Relaxed structures from a DFT study of these cases:
- Sn on Ga's site with added H near the interface of amorphous HfO2 on amorphous InGaZnO4
- Sn on Ga's site near the interface of amorphous HfO2 on amorphous InGaZnO4

They can include metastable forms and reference structures, such as a clean host or a free molecule. Learned potentials proposed many of the starting structures, and made any amorphous part.

A periodic cell (Ga19HHf40In20O160SnZn20, charge +2), relaxed in r2SCAN:
261
Lattice="11 0 0 0 11 0 0 0 26.3517" pbc="T T T"
O 7.833 1.045 0.074
O 6.004 8.409 0.136
In 1.691 9.333 0.225
O 4.347 5.701 0.432
O 5.152 0.096 0.478
Ga 0.851 4.34 0.721
O 3.395 8.275 0.669
In 9.493 2.171 0.862
O 10.368 5.61 0.872
Zn 5.194 2.032 0.99
O 0.186 7.965 1.14
Zn 6.921 7.488 1.603
O 7.598 9.782 1.56
O 7.142 5.432 1.684
In 4.82 9.564 1.823
In 1.863 1.056 1.88
In 9.664 9.532 1.861
O 0.716 10.299 1.868
O 0.731 2.844 1.982
O 1.805 5.351 2.037
Zn 7.223 0.595 2.089
O 3.628 2.183 2.217
Ga 8.971 5.52 2.189
In 3.595 6.601 2.16
O 8.73 7.445 2.323
O 6.564 2.423 2.364
Ga 0.628 6.786 2.504
O 9.214 3.69 2.592
O 9.2 0.922 2.679
O 5.29 7.735 2.811
O 3.189 10.469 2.828
Zn 2.941 3.802 2.945
Zn 6.147 4.216 2.877
O 1.984 7.818 3.17
O 4.503 4.91 3.532
O 5.821 10.852 3.453
Ga 1.628 9.624 3.556
Zn 4.221 0.968 3.7
O 10.423 5.939 3.652
Zn 8.153 2.474 3.77
In 0.081 3.861 3.758
O 10.251 9.279 3.942
O 1.2 0.613 4.095
In 9.033 7.582 4.521
In 10.163 0.366 4.567
O 1.959 3.942 4.65
O 7.59 5.941 4.576
In 5.704 7.045 4.74
Ga 6.777 10.303 4.895
O 6.833 3.212 5.029
O 7.173 8.563 5.045
O 3.615 6.72 5.118
O 10.156 2.647 5.157
O 8.159 0.552 5.269
O 3.76 1.749 5.425
O 2.044 9.436 5.438
In 3.607 4.684 5.658
Ga 7.245 4.749 5.935
Zn 5.51 2.105 5.986
In 2.002 0.62 6.052
Ga 2.943 8.009 6.168
O 5.963 0.042 6.428
O 5.576 5.448 6.414
O 9.862 7.53 6.477
O 10.919 10.747 6.513
Zn 0.316 8.82 6.693
O 4.677 8.448 6.832
Ga 10.661 3.085 6.867
Ga 7.822 0.961 7.057
O 0.081 4.784 7.431
O 8.35 4.899 7.414
O 1.026 1.945 7.533
O 1.74 7.5 7.454
Ga 4.788 10.137 7.506
O 6.59 2.285 7.629
Ga 9.765 6.114 7.592
O 9.263 2.162 7.74
O 3.064 10.758 7.735
O 3.188 4.309 7.772
Zn 5.467 6.891 7.751
Zn 1.727 5.674 8.112
O 8.423 10.668 8.238
In 10.438 0.461 8.451
Zn 2.288 2.725 8.71
O 7.108 7.286 8.7
In 7.931 3.43 8.936
O 0.541 9.628 8.933
Zn 5.743 1.433 9.198
Ga 2.332 9.894 9.211
O 5.572 10.495 9.173
O 4.513 6.232 9.323
In 7.565 9.162 9.296
O 4.153 2.478 9.45
Ga 4.415 4.374 9.434
O 10.2 6.74 9.357
O 3.627 8.665 9.732
O 6.266 4.39 10.025
O 2.1 5.529 10.06
Ga 10.861 8.373 10.136
O 7.29 1.823 10.283
O 10.266 0.971 10.452
Ga 3.085 7.039 10.52
O 1.606 2.647 10.635
O 9.117 3.933 10.565
In 6.353 6.556 10.576
O 9.238 9.114 10.701
O 2.771 10.994 10.654
Ga 9.666 5.671 10.79
Sn 4.691 9.877 11.007
O 1.408 7.998 11.082
O 6.408 8.779 11.065
In 8.492 0.509 11.383
In 3.483 1.904 11.429
Zn 0.866 0.617 11.502
Ga 1.71 4.338 11.453
O 3.721 4.071 11.552
O 8.213 6.432 11.608
Zn 6.826 3.184 11.721
O 5.33 0.762 11.78
O 0.025 5.1 11.904
O 4.527 6.794 11.864
In 9.886 3.171 12.442
O 0.405 10.028 12.565
H 5.195 0.61 12.73
In 8.649 8.442 12.698
Ga 4.463 5.206 12.79
O 4.176 9.411 12.843
O 8.101 2.095 12.874
O 6.152 4.437 13.048
Ga 1.109 8.377 12.974
O 0.153 1.691 13.121
O 8.111 10.471 13.108
O 3.027 1.111 13.327
O 10.464 7.467 13.309
O 1.639 4.017 13.382
O 2.029 6.773 13.47
Zn 5.481 8.163 13.472
Zn 7.727 5.698 13.588
O 7.189 7.541 13.788
O 9.46 4.601 13.924
Hf 0.306 5.683 14.068
Zn 10.714 10.896 14.065
Zn 3.25 10.337 14.292
Hf 1.782 2.283 14.384
O 4.21 5.494 14.586
Hf 7.74 0.951 14.722
O 1.857 8.911 14.79
O 5.931 2.264 15.081
Hf 2.973 7.127 15.293
O 4.7 8.159 15.277
O 9.39 0.042 15.412
Hf 5.571 4.21 15.384
O 7.272 5.165 15.508
O 1.035 0.384 15.58
O 8.779 2.441 15.74
O 3.264 2.798 15.762
O 0.512 2.909 15.794
O 1.679 5.568 15.822
O 10.241 6.06 15.805
O 6.459 10.844 15.799
Hf 9.085 4.416 16.141
O 3.879 10.649 16.089
Hf 4.745 1.34 16.531
Hf 10.386 1.385 16.707
Hf 5.704 9.157 16.745
Hf 1.148 9.668 16.788
O 7.377 8.099 16.967
O 2.264 7.82 17.124
O 10.674 8.228 17.16
O 5.392 4.339 17.328
Hf 1.892 3.454 17.366
Hf 0.534 6.386 17.418
O 10.81 4.292 17.57
O 10.502 10.634 17.826
O 8.225 4.752 17.904
O 4.942 7.451 17.877
O 5.928 1.524 18.088
O 3.497 2.337 18.241
Hf 6.632 6.206 18.165
Hf 8.931 8.777 18.159
O 1.048 1.902 18.279
O 9.339 2.002 18.331
O 2.283 10.254 18.261
O 2.056 5.188 18.525
O 5.107 9.936 18.588
O 7.938 10.45 18.622
Hf 3.49 8.519 19.023
Hf 5.216 3.274 19.183
O 8.028 7.238 19.228
Hf 9.764 3.841 19.281
O 10.53 6.115 19.278
Hf 2.541 0.855 19.611
Hf 9.582 0.449 19.654
O 5.743 5.374 19.705
O 1.609 7.807 19.696
Hf 6.274 0.255 19.804
O 9.926 8.929 19.978
O 6.818 2.579 20.21
O 4.529 1.297 20.355
Hf 1.331 5.794 20.363
O 0.472 0.219 20.536
O 8.559 4.827 20.5
O 0.407 4.017 20.628
O 2.939 9.981 20.591
O 4.208 7.643 20.677
O 9.636 2.254 20.778
O 4.12 3.853 20.785
Hf 9.208 6.721 20.9
O 8.06 0.207 20.984
Hf 0.728 9.166 21.041
O 2.229 2.013 21.299
O 5.947 9.929 21.481
Hf 4.624 5.746 21.597
O 0.109 7.012 21.737
Hf 7.54 3.584 21.783
Hf 0.347 2.251 21.851
O 7.885 7.837 21.895
O 2.498 5.94 21.972
Hf 4.086 2.35 22.302
O 6.46 5.226 22.282
Hf 4.123 9.242 22.254
Hf 7.85 9.79 22.429
O 2.027 8.703 22.585
O 10.053 9.576 22.558
O 3.981 0.245 22.831
O 8.894 5.582 22.844
O 6.12 2.447 22.886
O 5.039 7.402 23.099
O 4.1 4.303 23.199
O 8.68 2.878 23.308
O 0.575 0.824 23.431
Hf 1.492 6.97 23.44
O 0.376 3.414 23.494
Hf 7.214 6.718 23.567
O 8.478 0.099 24.041
O 7.209 8.753 24.146
O 3.219 2.138 24.281
Hf 9.652 4.423 24.364
Hf 10.37 10.428 24.373
O 3.911 9.282 24.507
O 6.083 0.299 24.566
Hf 7.257 1.998 24.592
O 0.057 6.031 24.58
O 2.913 6.352 24.701
Hf 4.088 0.256 24.858
O 5.855 5.844 24.887
O 0.576 8.636 24.886
Hf 1.165 2.081 24.978
Hf 3.961 4.35 25.163
O 8.471 6.34 25.252
Hf 4.543 7.432 25.299
O 5.528 3.063 25.721
O 8.207 3.598 25.655
Hf 7.236 10.025 25.805
O 10.765 0.816 25.913
O 10.723 3.351 25.915
Hf 10.133 7.277 25.863
O 9.271 9.25 25.927
O 2.23 3.695 26.012
O 2.348 0.399 26.114
Zn 6.802 4.82 26.24

A periodic cell (Ga19HHf40In20O160SnZn20, charge +2), relaxed in r2SCAN:
261
Lattice="11 0 0 0 11 0 0 0 26.3517" pbc="T T T"
O 7.87 1.054 0.069
O 6.037 8.392 0.126
In 1.726 9.305 0.209
O 4.404 5.668 0.431
O 5.202 0.09 0.461
Ga 0.846 4.346 0.676
O 3.424 8.245 0.673
O 10.338 5.577 0.834
In 9.551 2.132 0.877
Zn 5.249 2.028 0.995
O 0.195 7.931 1.166
O 7.623 9.771 1.547
Zn 6.949 7.489 1.601
O 7.143 5.411 1.739
In 4.843 9.57 1.801
In 1.888 1.033 1.863
O 0.741 2.83 1.938
In 9.694 9.541 1.87
O 0.773 10.258 1.859
O 1.809 5.367 1.966
Zn 7.274 0.601 2.068
O 3.647 2.169 2.165
Ga 8.99 5.498 2.158
In 3.646 6.567 2.151
O 6.588 2.404 2.421
O 8.72 7.418 2.386
Ga 0.669 6.779 2.537
O 9.272 0.835 2.64
O 9.203 3.657 2.601
Zn 2.897 3.781 2.837
O 5.313 7.755 2.807
O 3.23 10.471 2.816
Zn 6.163 4.198 2.974
O 2.05 7.763 3.232
O 5.837 10.876 3.417
O 4.451 4.854 3.493
Ga 1.676 9.605 3.54
O 10.423 5.917 3.639
Zn 4.259 1.012 3.679
In 0.065 3.83 3.723
Zn 8.161 2.484 3.863
O 10.339 9.263 3.933
O 1.247 0.639 4.065
O 1.932 3.961 4.545
In 9.091 7.584 4.542
In 10.217 0.361 4.555
In 5.788 7.345 4.776
Ga 6.854 10.454 4.846
O 7.453 6.085 4.91
O 6.794 3.338 5.041
O 7.327 8.741 4.986
O 10.161 2.643 5.145
O 8.2 0.715 5.24
O 3.864 6.673 5.242
O 3.805 1.859 5.392
O 2.17 9.465 5.38
In 3.611 4.597 5.548
In 2.069 0.649 6.017
Zn 5.544 2.151 6.058
Ga 3.03 8.027 6.104
Ga 7.164 4.761 6.153
O 6.004 0.118 6.378
O 9.929 7.518 6.469
O 0.001 10.735 6.461
O 4.804 8.513 6.747
Zn 0.374 8.815 6.723
Ga 10.716 3.085 6.844
O 5.519 5.076 6.993
Ga 7.861 0.989 7.092
O 0.118 4.792 7.389
O 1.841 7.542 7.389
O 1.087 1.952 7.477
O 8.382 4.917 7.538
Ga 4.858 10.21 7.479
O 3.066 4.361 7.578
Ga 9.812 6.105 7.588
O 9.34 2.153 7.742
O 6.642 2.292 7.689
O 3.105 10.719 7.674
Zn 5.441 7.021 7.812
Zn 1.742 5.74 8.087
O 8.513 10.605 8.117
In 10.523 0.433 8.399
Zn 2.259 2.862 8.688
Ga 4.72 4.396 8.701
O 0.583 9.537 8.837
O 6.98 7.445 8.9
In 8.078 3.364 9.032
O 5.62 10.552 9.127
Ga 2.363 9.859 9.155
O 4.161 2.689 9.307
O 4.534 6.178 9.31
O 10.22 6.765 9.333
Zn 5.754 1.534 9.396
In 7.56 9.32 9.38
O 3.728 8.741 9.786
O 6.326 4.275 9.936
O 2.058 5.708 10.02
Ga 10.893 8.387 10.134
O 7.516 1.713 10.268
O 10.528 0.806 10.401
O 2.708 0.088 10.527
O 1.542 2.871 10.535
Ga 3.185 7.082 10.497
O 9.328 3.925 10.592
In 6.366 6.303 10.579
O 9.254 9.082 10.712
Ga 9.689 5.712 10.77
Sn 4.597 10.236 11.016
O 1.449 8.105 11.112
O 6.448 9.309 11.273
In 3.344 2.126 11.382
Ga 1.608 4.524 11.386
In 8.825 0.626 11.499
O 5.174 1.163 11.501
O 8.208 6.427 11.592
Zn 0.965 0.449 11.692
Zn 6.571 2.896 11.768
O 0.045 5.366 11.944
O 4.627 6.825 11.86
H 6.928 9.847 12.002
O 3.333 4.129 12.056
In 9.859 3.278 12.566
O 0.194 9.894 12.624
In 8.735 8.385 12.713
O 4.14 9.527 12.794
O 7.966 2.114 12.925
Ga 4.43 5.276 12.869
O 6.11 4.441 13.003
Ga 1.098 8.316 12.998
O 7.954 10.434 12.97
O 2.485 1.056 13.099
O 10.688 1.474 13.104
Zn 5.425 8.243 13.421
O 1.013 3.818 13.514
O 2.054 6.694 13.476
O 10.448 7.475 13.473
Zn 7.666 5.724 13.644
O 7.143 7.584 13.716
O 9.353 4.668 13.991
Zn 10.352 10.695 14.078
Hf 0.274 5.689 14.155
Zn 3.174 10.413 14.175
Hf 1.401 2.108 14.462
Hf 7.399 0.965 14.638
O 4.281 5.55 14.693
O 1.856 8.877 14.744
O 5.635 2.247 15.04
Hf 3 7.146 15.301
O 4.699 8.252 15.264
Hf 5.637 4.224 15.393
O 8.955 10.882 15.379
O 0.664 0.328 15.511
O 7.313 5.179 15.602
O 8.392 2.354 15.736
O 6.067 10.829 15.725
O 2.853 2.635 15.777
O 1.669 5.617 15.834
O 0.03 2.802 15.872
O 10.214 6.004 15.915
O 3.307 10.791 16.041
Hf 9.163 4.279 16.181
Hf 4.53 1.274 16.526
Hf 9.971 1.179 16.593
Hf 1.271 9.73 16.745
Hf 5.83 9.031 16.765
O 7.508 8.045 16.908
O 2.374 7.859 17.137
O 10.786 8.252 17.132
O 5.353 4.254 17.311
Hf 1.763 3.365 17.46
Hf 0.583 6.399 17.453
O 10.87 4.318 17.643
O 10.472 10.605 17.806
O 8.278 4.643 17.93
O 5.056 7.394 17.858
O 5.851 1.463 18.032
Hf 9.024 8.751 18.141
O 3.462 2.283 18.228
Hf 6.732 6.116 18.157
O 9.305 1.982 18.308
O 2.248 10.257 18.344
O 2.098 5.14 18.548
O 5.094 9.91 18.506
O 1.018 1.963 18.598
O 7.948 10.404 18.551
Hf 3.531 8.495 19.014
Hf 5.206 3.207 19.149
O 8.091 7.195 19.203
Hf 9.812 3.783 19.304
O 10.569 6.123 19.306
Hf 6.301 0.243 19.747
Hf 9.653 0.412 19.652
Hf 2.541 0.843 19.672
O 5.816 5.288 19.681
O 1.651 7.768 19.684
O 9.97 8.947 19.966
O 6.828 2.497 20.165
O 4.54 1.269 20.351
Hf 1.373 5.763 20.374
O 8.606 4.781 20.521
O 0.505 0.17 20.597
O 4.261 7.59 20.645
O 2.983 9.922 20.608
O 0.41 4.027 20.702
O 9.673 2.204 20.761
O 4.147 3.823 20.775
O 8.096 0.162 20.925
Hf 9.245 6.685 20.915
Hf 0.782 9.121 21.043
O 2.255 1.996 21.368
O 5.971 9.918 21.439
Hf 4.668 5.71 21.578
Hf 7.531 3.53 21.738
O 0.152 7.013 21.745
Hf 0.366 2.238 21.87
O 7.9 7.828 21.863
O 2.543 5.922 21.98
Hf 4.17 9.22 22.247
Hf 4.114 2.328 22.306
O 6.507 5.199 22.27
Hf 7.882 9.775 22.403
O 2.071 8.676 22.602
O 10.066 9.545 22.567
O 4.016 0.221 22.832
O 8.949 5.63 22.849
O 6.149 2.417 22.874
O 5.072 7.378 23.085
O 4.144 4.282 23.193
O 8.704 2.887 23.266
O 0.594 0.807 23.443
Hf 1.53 6.944 23.445
O 0.401 3.397 23.509
Hf 7.246 6.715 23.556
O 8.51 0.103 24.027
O 7.233 8.755 24.125
O 3.257 2.124 24.291
Hf 9.669 4.422 24.35
Hf 10.39 10.409 24.37
O 3.959 9.262 24.51
O 6.12 0.3 24.559
Hf 7.296 1.999 24.58
O 0.096 6.008 24.595
O 2.951 6.325 24.709
Hf 4.125 0.24 24.856
O 5.894 5.832 24.879
O 0.606 8.614 24.888
Hf 1.192 2.058 24.983
Hf 3.984 4.326 25.154
O 8.49 6.366 25.249
Hf 4.582 7.41 25.289
O 8.206 3.625 25.612
O 5.559 3.052 25.723
Hf 7.263 10.019 25.793
O 10.808 0.785 25.928
O 10.722 3.322 25.898
Hf 10.16 7.268 25.859
O 9.3 9.244 25.926
O 2.24 3.691 25.992
O 2.385 0.369 26.104
Zn 6.791 4.808 26.275

A periodic cell (Ga19HHf40In20O160SnZn20, charge +2), relaxed in r2SCAN:
261
Lattice="11 0 0 0 11 0 0 0 26.3517" pbc="T T T"
O 7.874 1.068 0.068
O 6.041 8.439 0.097
In 1.709 9.364 0.228
O 4.401 5.705 0.421
O 5.19 0.123 0.471
O 3.427 8.312 0.643
Ga 0.88 4.365 0.707
In 9.543 2.173 0.861
O 10.399 5.628 0.876
Zn 5.223 2.049 0.961
O 0.209 7.986 1.151
Zn 6.973 7.515 1.541
O 7.642 9.791 1.539
O 7.189 5.457 1.633
In 4.864 9.593 1.808
In 1.904 1.083 1.895
In 9.703 9.539 1.87
O 0.759 10.315 1.892
O 0.769 2.871 1.981
O 1.848 5.394 2.003
Zn 7.258 0.608 2.071
In 3.611 6.658 2.089
O 3.671 2.227 2.213
Ga 9.005 5.537 2.197
O 8.748 7.454 2.34
O 6.566 2.436 2.374
Ga 0.663 6.811 2.517
O 9.238 3.704 2.584
O 9.214 0.951 2.69
Zn 6.14 4.243 2.737
O 5.329 7.747 2.742
O 3.243 10.511 2.823
Zn 2.982 3.86 2.901
O 2.028 7.841 3.183
O 5.875 10.855 3.434
O 4.577 4.992 3.528
Ga 1.711 9.657 3.575
Zn 4.296 1.008 3.693
Zn 8.162 2.495 3.75
O 10.463 5.953 3.653
In 0.102 3.869 3.761
O 10.234 9.293 3.955
O 1.222 0.627 4.099
O 7.661 5.88 4.543
In 9.042 7.592 4.53
In 10.178 0.375 4.58
O 2.002 4.012 4.588
In 5.761 6.918 4.595
Ga 6.809 10.272 4.883
O 6.921 3.128 5.107
O 7.126 8.508 5.063
O 10.2 2.652 5.165
O 3.732 6.802 5.189
O 8.188 0.492 5.306
O 3.776 1.79 5.402
O 2.145 9.489 5.451
In 3.617 4.737 5.631
Ga 7.307 4.705 5.923
Zn 5.503 2.132 6.035
In 2.016 0.684 6.056
Ga 2.982 8.051 6.226
O 5.949 0.048 6.37
O 5.634 5.403 6.398
O 9.853 7.554 6.482
O 10.971 10.755 6.515
Zn 0.326 8.827 6.718
Ga 10.643 3.103 6.891
Ga 7.79 0.979 7.075
O 4.563 8.486 7.202
O 0.08 4.806 7.42
O 8.36 4.909 7.429
O 1.714 7.484 7.419
Ga 4.792 10.272 7.513
O 1.026 1.989 7.559
Ga 9.767 6.136 7.598
O 9.238 2.172 7.731
O 6.528 2.252 7.704
O 3.17 4.355 7.681
Zn 5.627 6.875 7.663
O 3.067 10.876 7.766
Zn 1.704 5.684 8.143
O 8.424 10.655 8.209
In 10.425 0.463 8.432
O 7.172 7.277 8.719
Zn 2.217 2.73 8.833
H 4.033 8.34 8.892
O 0.573 9.627 8.924
In 7.912 3.451 8.966
Ga 4.41 4.463 9.183
Ga 2.321 10.024 9.231
O 5.583 10.541 9.175
O 4.518 6.326 9.255
O 10.267 6.754 9.341
In 7.555 9.181 9.298
Zn 5.675 1.52 9.394
O 4.068 2.637 9.513
O 3.573 8.646 9.714
O 6.188 4.4 9.974
O 2.225 5.383 10.081
Ga 10.889 8.394 10.143
O 7.385 1.848 10.261
O 10.34 0.905 10.43
O 9.221 3.947 10.506
In 6.329 6.534 10.571
Ga 3.048 6.964 10.627
O 1.547 2.614 10.743
O 9.241 9.083 10.667
O 2.864 10.978 10.677
Ga 9.678 5.699 10.762
O 6.37 8.805 11.049
O 1.436 7.967 11.096
Sn 4.802 10.12 11.098
In 8.566 0.543 11.372
O 5.311 1.016 11.643
In 3.458 1.95 11.56
Ga 1.638 4.303 11.579
O 8.198 6.418 11.579
Zn 0.857 0.652 11.666
Zn 6.575 2.958 11.792
O 0.022 5.214 11.909
O 4.516 6.744 11.865
O 3.475 4 12.032
In 9.766 3.222 12.463
In 8.605 8.395 12.632
O 0.305 9.964 12.55
O 4.166 9.424 12.818
O 7.966 2.075 12.891
Ga 4.461 5.216 12.893
Ga 1.07 8.342 12.997
O 8.081 10.437 13.021
O 6.145 4.417 13.06
O 2.561 1.023 13.233
O 10.773 1.578 13.168
O 10.412 7.472 13.348
O 1.215 3.883 13.522
O 2.027 6.707 13.451
Zn 5.47 8.221 13.495
Zn 7.711 5.685 13.638
O 7.148 7.521 13.764
O 9.393 4.605 13.96
Zn 10.311 10.732 13.967
Hf 0.255 5.694 14.111
Zn 3.184 10.366 14.186
Hf 1.429 2.13 14.487
Hf 7.426 0.934 14.634
O 4.276 5.527 14.702
O 1.841 8.868 14.742
O 5.655 2.24 15.064
Hf 2.984 7.134 15.285
O 4.694 8.229 15.306
Hf 5.654 4.213 15.413
O 8.987 10.872 15.386
O 0.674 0.325 15.501
O 7.342 5.15 15.592
O 8.427 2.345 15.708
O 6.086 10.812 15.717
O 2.893 2.636 15.819
O 1.657 5.628 15.816
O 0.073 2.819 15.89
O 10.209 6.004 15.875
O 3.332 10.755 16.061
Hf 9.181 4.268 16.178
Hf 4.535 1.26 16.533
Hf 10.002 1.174 16.573
Hf 1.277 9.738 16.738
Hf 5.832 9.035 16.784
O 7.508 8.043 16.917
O 2.374 7.856 17.129
O 10.783 8.256 17.12
O 5.385 4.291 17.336
Hf 0.582 6.407 17.433
Hf 1.778 3.374 17.473
O 10.882 4.339 17.639
O 10.486 10.612 17.809
O 8.297 4.65 17.93
O 5.068 7.407 17.895
O 5.863 1.478 18.031
Hf 9.031 8.762 18.137
O 3.475 2.29 18.246
Hf 6.74 6.123 18.168
O 9.327 1.997 18.288
O 2.243 10.266 18.35
O 2.11 5.158 18.541
O 5.096 9.933 18.512
O 7.955 10.414 18.546
O 1.029 1.983 18.618
Hf 3.536 8.508 19.014
Hf 5.216 3.22 19.153
O 8.107 7.205 19.203
Hf 9.825 3.797 19.298
O 10.585 6.14 19.303
Hf 9.667 0.433 19.637
Hf 6.314 0.261 19.744
Hf 2.555 0.855 19.673
O 5.836 5.303 19.704
O 1.664 7.786 19.688
O 9.979 8.954 19.965
O 6.843 2.514 20.159
O 4.558 1.288 20.359
Hf 1.386 5.779 20.367
O 8.627 4.798 20.523
O 0.512 0.188 20.603
O 2.995 9.942 20.608
O 9.691 2.218 20.747
O 0.423 4.044 20.706
O 4.268 7.611 20.65
O 4.155 3.842 20.776
O 8.111 0.181 20.916
Hf 9.263 6.706 20.906
Hf 0.793 9.139 21.035
O 2.267 2.01 21.37
O 5.986 9.938 21.438
Hf 4.679 5.731 21.579
Hf 7.537 3.555 21.728
O 0.165 7.034 21.742
Hf 0.378 2.248 21.863
O 7.91 7.844 21.852
O 2.553 5.943 21.977
Hf 4.181 9.245 22.241
Hf 4.124 2.349 22.306
O 6.52 5.221 22.277
Hf 7.899 9.792 22.389
O 2.079 8.703 22.598
O 10.075 9.566 22.566
O 4.029 0.248 22.829
O 6.163 2.433 22.871
O 8.969 5.656 22.853
O 5.087 7.409 23.081
O 8.722 2.905 23.24
O 4.156 4.304 23.193
Hf 1.54 6.971 23.437
O 0.611 0.829 23.451
O 0.417 3.413 23.508
Hf 7.266 6.739 23.546
O 8.518 0.132 24.019
O 7.262 8.775 24.115
O 3.266 2.144 24.292
Hf 9.709 4.427 24.324
Hf 10.404 10.43 24.364
O 3.965 9.29 24.49
O 6.124 0.315 24.563
Hf 7.318 2.001 24.56
O 0.108 6.032 24.591
O 2.962 6.354 24.7
Hf 4.13 0.262 24.854
O 5.899 5.865 24.863
O 0.617 8.645 24.89
Hf 1.209 2.083 24.993
Hf 4.004 4.357 25.156
O 8.499 6.372 25.259
Hf 4.589 7.446 25.265
O 8.259 3.606 25.597
O 5.582 3.086 25.709
Hf 7.287 10.04 25.782
O 10.806 0.816 25.928
O 10.758 3.362 25.914
Hf 10.173 7.283 25.859
O 9.31 9.263 25.914
O 2.269 3.709 26.012
O 2.391 0.415 26.123
Zn 6.881 4.847 26.181
